Relaxed structures from a DFT study of Y in place of Hf paired with a vacancy of O at the 180° domain wall on (010) in polar orthorhombic (Pca21) Hf0.5Zr0.5O2

They can include metastable forms and reference structures, such as a clean host or a free molecule. Learned potentials proposed many of the starting structures, and made any amorphous part.

The defect with the wall at one place (Hf27O111YZr28, charge +1), relaxed in r2SCAN+rVV10:
167
Lattice="5.0629 5.2509 0 -5.0629 5.2509 0 0.001 0.0001 35.2089" pbc="T T T"
O -1.208 1.373 0.223
O -3.757 6.504 0.228
O 1.306 6.504 0.228
O -1.208 6.624 0.223
Hf 0.085 2.807 1.141
Zr -2.448 5.076 1.148
Zr 2.615 5.076 1.148
Hf 0.085 8.057 1.141
O -3.101 3.276 2.1
O 1.962 3.276 2.101
O -0.558 4.562 2.128
O -0.558 9.813 2.129
O -0.542 1.943 2.877
O -3.083 5.902 2.903
O 1.979 5.903 2.902
O -0.542 7.194 2.877
Hf 0.11 0.183 3.833
Hf 0.109 5.434 3.834
Zr -2.421 7.713 3.829
Zr 2.641 7.713 3.828
O -1.157 3.875 4.808
O -3.703 4.023 4.806
O 1.362 4.023 4.806
O -1.157 9.125 4.81
O -1.145 1.243 5.219
O -1.144 6.495 5.222
O -3.692 6.656 5.223
O 1.371 6.654 5.223
Hf 0.102 2.809 6.152
Zr -2.428 5.099 6.162
Zr 2.636 5.1 6.159
Hf 0.105 8.059 6.155
O -3.122 3.312 7.15
O 1.931 3.319 7.156
O -0.581 4.55 7.181
O -0.583 9.799 7.18
O -0.564 1.936 7.871
O -3.102 5.932 7.905
O 1.958 5.933 7.906
O -0.559 7.188 7.881
Hf 0.118 0.19 8.845
Hf 0.128 5.438 8.844
Zr -2.412 7.737 8.836
Zr 2.655 7.729 8.839
O -3.697 4.042 9.841
O -1.141 3.87 9.851
O 1.38 4.061 9.871
O -1.157 9.124 9.851
O -1.128 1.234 10.224
O 1.392 1.445 10.237
O -1.119 6.493 10.236
O 1.398 6.683 10.258
Hf 0.112 2.821 11.186
Zr -2.406 5.121 11.168
Zr 2.647 5.133 11.204
Hf 0.103 8.059 11.169
O -3.193 3.366 12.212
O -0.627 9.761 12.223
O 1.863 3.384 12.283
O -0.614 4.539 12.268
O -0.623 1.904 12.831
O -3.088 5.976 12.861
O -0.545 7.152 12.909
O 1.956 5.928 12.983
Zr -2.406 2.546 13.836
Hf -4.868 5.44 13.811
Hf 0.168 5.414 13.923
Zr -2.32 7.78 13.857
O -1.119 3.837 14.904
O -1.075 9.155 14.91
O -3.633 4.175 14.98
O 1.394 1.554 15.099
O -1.078 1.23 15.15
O 1.385 4.14 15.281
O -1.113 6.46 15.268
O 1.4 6.855 15.268
Hf 0.036 2.671 16.211
Zr -2.394 5.192 16.306
Zr 2.716 5.365 16.297
Hf 0.035 8.062 16.301
O -0.719 4.324 17.356
O -3.537 3.69 17.493
O 3.71 4.055 17.489
O -1.069 1.672 17.623
O -3.442 6.624 17.579
O 1.663 6.004 17.889
O -0.755 6.911 17.861
Y -4.942 5.305 18.876
Hf 0.062 5.333 19.007
Zr 2.566 7.671 19.027
Zr -2.295 7.688 19.061
O 1.436 3.969 19.803
O -1.116 3.764 19.939
O -3.621 3.951 20.058
O -1.103 8.992 20.1
O -1.159 6.424 20.321
O 3.862 6.489 20.312
O -3.645 6.595 20.31
O 1.334 6.57 20.348
Hf 0.131 2.711 21.315
Zr 2.674 5.04 21.348
Zr -2.404 5.031 21.383
Hf 0.167 8.013 21.411
O 1.97 3.241 22.248
O -3.072 3.243 22.342
O -0.507 4.518 22.266
O -0.538 9.787 22.341
O -0.557 1.891 23.03
O -0.587 7.126 23.047
O -3.11 5.875 23.074
O 1.961 5.869 23.059
Hf 0.091 5.384 24.032
Zr -2.453 7.675 24.032
Hf 0.091 0.148 24.063
Zr 2.63 7.657 24.07
O -1.204 3.969 24.95
O 1.309 3.85 24.951
O 1.31 9.097 24.968
O -1.21 9.219 24.962
O -1.171 1.225 25.417
O -1.181 6.477 25.401
O -3.721 6.601 25.407
O 1.333 6.582 25.401
Hf 0.041 8.024 26.346
Hf 0.051 2.783 26.353
Zr -2.482 5.049 26.356
Zr 2.579 5.042 26.362
O -1.833 3.243 27.277
O 0.686 4.539 27.31
O -1.838 8.491 27.285
O 0.682 9.791 27.31
O 0.681 1.911 28.063
O -1.838 5.877 28.087
O 3.222 5.878 28.088
O 0.683 7.161 28.059
Hf 0.032 0.153 29.042
Hf 0.032 5.407 29.045
Zr -2.5 7.684 29.042
Zr 2.563 7.686 29.037
O 1.289 3.85 29.984
O -1.229 3.991 29.98
O 3.834 3.99 29.981
O 1.289 9.1 29.984
O -1.225 1.366 30.41
O -3.772 6.476 30.409
O 1.291 6.478 30.407
O -1.223 6.615 30.411
Hf 0.029 2.787 31.357
Zr -2.501 5.064 31.367
Zr 2.562 5.065 31.367
Hf 0.03 8.039 31.358
O -1.842 3.26 32.304
O 0.674 4.551 32.328
O -1.842 8.512 32.304
O 0.674 9.802 32.328
O 0.686 1.929 33.082
O -1.839 5.886 33.111
O 3.224 5.886 33.111
O 0.686 7.18 33.082
Zr -2.486 7.695 34.048
Zr 2.577 7.695 34.048
Hf 0.044 0.176 34.051
Hf 0.044 5.426 34.051
O -1.181 3.879 34.982
O -3.727 3.996 34.982
O 1.336 3.996 34.982
O -1.181 9.13 34.982
